Relaxed structures from a DFT study of interstitial N in a stack of orthorhombic Hf0.5Zr0.5O2 between TiN(111) electrodes

They can include metastable forms and reference structures, such as a clean host or a free molecule. Learned potentials proposed many of the starting structures, and made any amorphous part.

A periodic cell (Hf36N61O144Ti80Zr36, net moment 1.1 μB), relaxed in r2SCAN:
357
Lattice="15.1531 0 0 0 10.5307 0 -2.4378 1.1262 24.9902" pbc="T T T"
Ti 5.609 0.149 0.004
Ti 8.708 0.123 0.009
Ti 11.739 0.062 0.002
Ti 1.06 2.719 0.049
Ti 10.126 2.739 0.018
Ti 4.05 2.821 0.028
Ti 1.057 7.995 0.038
Ti 4.067 8.087 0.013
Ti 2.63 0.141 0.086
Ti 2.615 5.398 0.069
N 10.18 6.268 1.001
N 10.206 0.993 1.094
N 13.22 1.023 1.098
N 4.113 1.054 1.133
N 7.14 1.059 1.059
N 2.56 3.637 1.144
N 11.687 3.637 1.07
N 14.705 3.632 1.1
N 5.606 3.69 1.08
N 8.655 3.665 1.069
N 1.074 6.253 1.138
N 4.102 6.31 1.122
N 7.136 6.319 1.067
N 13.2 6.266 1.069
N 2.564 8.912 1.147
N 8.654 8.912 1.073
N 11.703 8.886 1.091
N 14.718 8.909 1.125
N 5.614 8.961 1.103
N 1.079 0.987 1.151
Ti 8.657 7.165 2.231
Ti 2.588 1.909 2.349
Ti 5.61 1.918 2.292
Ti 8.649 1.904 2.282
Ti 11.701 1.895 2.274
Ti 14.707 1.884 2.327
Ti 1.077 4.516 2.328
Ti 4.101 4.534 2.325
Ti 7.136 4.528 2.257
Ti 13.211 4.5 2.279
Ti 10.174 4.551 2.252
Ti 14.704 7.146 2.316
Ti 2.577 7.178 2.329
Ti 5.617 7.2 2.26
Ti 11.693 7.159 2.263
Ti 1.064 9.796 2.341
Ti 4.112 9.811 2.333
Ti 7.148 9.803 2.269
Ti 10.178 9.803 2.303
Ti 13.204 9.762 2.296
N 5.622 0.17 3.538
N 7.142 2.787 3.512
N 10.176 2.772 3.51
N 13.193 2.761 3.543
N 5.622 5.425 3.507
N 8.668 5.414 3.492
N 11.68 5.398 3.51
N 10.175 8.03 3.509
N 13.19 8.023 3.548
N 4.097 8.053 3.545
N 7.152 8.052 3.502
N 8.662 10.681 3.514
N 11.69 10.665 3.538
N 1.067 2.756 3.584
N 4.098 2.775 3.574
N 2.571 5.394 3.562
N 14.698 5.387 3.555
N 1.06 8.028 3.574
N 2.587 10.665 3.591
N 14.713 10.66 3.575
Ti 7.145 1.016 4.742
Ti 8.669 3.662 4.724
Ti 4.075 6.279 4.745
Ti 7.16 6.269 4.681
Ti 5.632 8.928 4.748
Ti 8.664 8.925 4.738
Ti 4.092 1.031 4.837
Ti 10.166 1.038 4.762
Ti 13.184 0.979 4.791
Ti -0.45 3.635 4.794
Ti 5.625 3.632 4.775
Ti 11.669 3.647 4.779
Ti 2.581 3.668 4.834
Ti 13.16 6.245 4.78
Ti 1.052 6.252 4.804
Ti 10.168 6.307 4.762
Ti -0.447 8.905 4.798
Ti 2.583 8.914 4.835
Ti 11.669 8.905 4.786
Ti 1.088 1.004 4.856
N 8.668 1.893 5.941
N 10.169 4.508 5.947
N 7.135 4.565 5.892
N 8.658 7.149 5.944
N 5.64 7.209 5.862
N 7.153 9.82 5.927
N 10.163 9.778 5.944
N -0.453 1.854 6.013
N 5.653 1.93 5.986
N 11.677 1.91 5.969
N 1.058 4.497 6.018
N 4.105 4.509 5.976
N 13.145 4.544 6.001
N -0.481 7.125 5.992
N 2.574 7.125 5.972
N 11.67 7.169 5.966
N 1.064 9.766 6.018
N 4.133 9.779 5.993
N 13.149 9.814 6.01
N 2.63 1.854 6.074
Ti 5.583 5.525 6.943
Ti 7.234 2.842 7.011
Ti 8.635 5.354 7.049
Ti 7.143 8.048 7.005
Ti 5.648 10.707 7.05
Ti 1.088 2.735 7.146
Ti 10.177 2.729 7.145
Ti 13.21 2.79 7.054
Ti -0.484 5.361 7.096
Ti 2.616 5.44 7.131
Ti 11.604 5.451 7.093
Ti 4.177 7.986 7.115
Ti 13.183 8.065 7.061
Ti -0.484 10.614 7.132
Ti 8.673 10.643 7.078
Ti 11.592 10.721 7.101
Ti 4.203 2.797 7.186
Ti 1.046 7.992 7.151
Ti 10.193 8.016 7.15
Ti 2.614 10.449 7.298
O 5.783 8.908 8.156
O 7.071 6.23 8.254
O 1.147 1.021 8.447
O -0.589 3.394 8.44
O 8.668 3.656 8.443
N 4.19 6.242 8.375
O 1.06 6.262 8.431
O 4.244 0.774 8.51
O 9.928 1.025 8.484
O 9.916 6.261 8.464
O -0.641 8.652 8.482
O 8.668 8.849 8.452
O 4.165 3.347 9.135
Zr 5.46 4.787 9.527
Zr 2.711 7.382 9.521
Zr 10.449 4.513 9.614
Zr 10.441 9.811 9.605
Zr 8.035 1.92 9.673
Zr 2.792 1.971 9.661
Zr 0.456 4.632 9.724
Zr 8.198 7.165 9.735
Zr 0.579 9.904 9.665
Zr 13.128 1.9 9.785
Zr 13.131 7.24 9.796
Zr 4.947 9.684 9.83
O 6.641 0.652 10.623
O 6.658 8.492 10.724
O 11.729 0.659 10.794
O 1.57 3.28 10.831
O 6.661 3.28 10.754
O 11.787 3.278 10.753
O 6.798 5.945 10.806
O 11.76 5.925 10.778
O 11.77 8.571 10.773
O -0.809 5.799 11.047
O 1.806 5.869 10.96
O 1.5 8.496 10.953
O -0.828 0.528 11.06
O 9.182 0.542 11.112
O 1.727 0.658 11.057
O 9.229 3.173 11.117
O 9.252 5.804 11.103
O -0.893 3.151 11.226
O 4.039 8.148 11.151
O 9.216 8.426 11.163
O -0.958 8.341 11.352
O 4.473 5.39 11.461
O 3.801 2.679 11.626
O 4.464 10.654 11.68
Hf 7.764 9.795 11.948
Hf 10.574 1.885 12.039
Hf 7.822 4.505 12.023
Hf 12.91 4.523 12.046
Hf 5.544 1.863 12.055
Hf 5.547 7.091 12.051
Hf 10.623 7.166 12.059
Hf 12.935 9.8 12.066
Hf 0.509 1.894 12.171
Hf 2.852 4.44 12.163
Hf 0.543 7.088 12.157
Hf 2.758 9.715 12.176
O 6.927 0.686 13.267
O 11.923 0.689 13.319
O 6.513 3.32 13.298
O 11.564 3.328 13.277
O 6.923 5.945 13.327
O 11.941 5.952 13.307
O 6.489 8.582 13.278
O 11.571 8.591 13.302
O 1.439 3.263 13.428
O 1.827 0.618 13.481
O 1.822 5.875 13.453
O 1.443 8.501 13.456
O -0.59 1.348 13.832
O 9.56 1.4 13.804
O -1.216 4.016 13.821
O 8.904 4.014 13.774
O 9.565 6.66 13.794
O 8.88 9.295 13.755
O -0.58 6.603 13.853
O 4.531 6.671 13.878
O 3.799 9.239 13.949
O -1.223 9.307 13.878
O 4.615 1.438 14.024
O 3.793 4.035 14.009
Zr 7.87 2.25 14.595
Zr 12.916 2.255 14.625
Zr 5.512 4.894 14.613
Zr 10.55 4.89 14.604
Zr 7.872 7.538 14.578
Zr 12.944 7.533 14.632
Zr 10.529 10.145 14.6
Zr 5.495 10.15 14.578
Zr 2.868 2.218 14.695
Zr 0.446 4.849 14.716
Zr 2.848 7.467 14.719
Zr 0.453 10.12 14.733
O 6.905 0.861 15.876
O 11.913 0.891 15.899
O 6.523 3.51 15.876
O 11.562 3.521 15.874
O 6.897 6.141 15.888
O 11.914 6.158 15.884
O 6.517 8.775 15.866
O 11.56 8.79 15.882
O 1.808 0.895 15.998
O 1.455 3.513 16.002
O 1.793 6.149 15.997
O 1.455 8.78 16.016
O 8.916 8.115 16.341
O -1.189 2.837 16.389
O 8.914 2.844 16.36
O -0.6 5.477 16.447
O 4.482 5.453 16.389
O 9.529 5.459 16.375
O -1.194 8.101 16.413
O 3.85 8.08 16.448
O 4.496 10.686 16.409
O 9.524 10.729 16.379
O 3.844 2.815 16.466
O -0.594 10.747 16.453
Hf 5.527 1.906 17.115
Hf 5.53 7.185 17.126
Hf 10.554 7.198 17.132
Hf 7.86 9.815 17.144
Hf 10.547 1.924 17.151
Hf 7.87 4.542 17.157
Hf 2.835 4.551 17.213
Hf 12.905 4.55 17.167
Hf 2.84 9.818 17.219
Hf 12.898 9.822 17.173
Hf 0.455 1.922 17.25
Hf 0.452 7.182 17.264
O 6.534 3.243 18.422
O 11.546 3.286 18.434
O 11.893 5.918 18.438
O 6.526 8.518 18.435
O 11.544 8.546 18.431
O 1.77 5.833 18.51
O 6.858 5.887 18.45
O 1.776 11.104 18.508
O 6.859 11.155 18.456
O 11.883 11.177 18.46
O 1.47 3.209 18.575
O 1.474 8.473 18.583
O 4.474 1.368 18.807
O 4.468 6.635 18.797
O 9.502 1.403 18.883
O -1.225 3.995 18.903
O 3.851 3.978 18.923
O 8.871 4.008 18.933
O 9.504 6.649 18.856
O 3.853 9.241 18.928
O -1.226 9.267 18.909
O 8.873 9.276 18.895
O -0.596 1.365 18.99
O -0.596 6.627 18.996
Zr 12.894 2.255 19.727
Zr 5.477 4.875 19.682
Zr 10.516 4.91 19.698
Zr 7.872 7.48 19.719
Zr 12.887 7.526 19.719
Zr 5.468 10.155 19.691
Zr 10.494 10.165 19.716
Zr 2.901 2.177 19.774
Zr 7.863 2.234 19.759
Zr 0.413 4.826 19.79
Zr 2.917 7.442 19.786
Zr 0.419 10.092 19.785
O 1.725 0.958 21.035
O 6.453 3.56 21.021
O 1.729 6.219 21.049
O 11.463 8.826 21.047
O 11.435 3.552 21.052
O 4.219 5.782 21.12
O 6.786 6.164 21.106
O 11.904 6.183 21.063
O 6.444 8.796 21.073
O 4.199 11.037 21.127
O 6.751 11.438 21.106
O 11.922 11.451 21.098
O 1.423 3.594 21.236
O 1.417 8.859 21.241
O 8.948 8.214 21.338
O -1.244 2.98 21.411
O 3.887 3.098 21.427
O 9.418 5.64 21.361
O -1.235 8.243 21.407
O 3.88 8.348 21.439
O 9.425 10.929 21.358
O 8.87 2.941 21.484
O -0.701 5.529 21.479
O -0.685 10.799 21.48
Hf 7.91 9.808 22.123
Hf 0.307 1.941 22.177
Hf 5.338 1.988 22.217
Hf 7.903 4.639 22.172
Hf 2.867 4.745 22.244
Hf 0.296 7.189 22.189
Hf 5.366 7.231 22.227
Hf 2.852 9.974 22.237
Hf 10.507 2.021 22.28
Hf 12.808 4.641 22.278
Hf 10.493 7.27 22.291
Hf 12.836 9.887 22.256
O 12.182 3.018 23.617
O 11.075 5.628 23.576
O 4.57 5.665 23.615
O 12.2 8.291 23.611
O 10.945 10.937 23.629
O 4.692 11.052 23.643
O 6.306 3.024 23.688
O 1.604 5.733 23.661
O 1.6 11.017 23.65
O 7.729 10.985 23.773
O 0.172 3.027 23.862
O 0.185 8.309 23.859
Ti 10.746 3.9 24.916
Ti 4.696 3.989 24.935
Ti 6.163 6.547 24.928
Ti 9.277 6.478 24.912
Ti 10.806 9.177 24.931
Ti 4.644 9.254 24.926
Ti 12.291 1.264 24.974
Ti 12.307 6.537 24.954
Ti 3.189 6.576 24.966
Ti 7.754 9.189 24.984
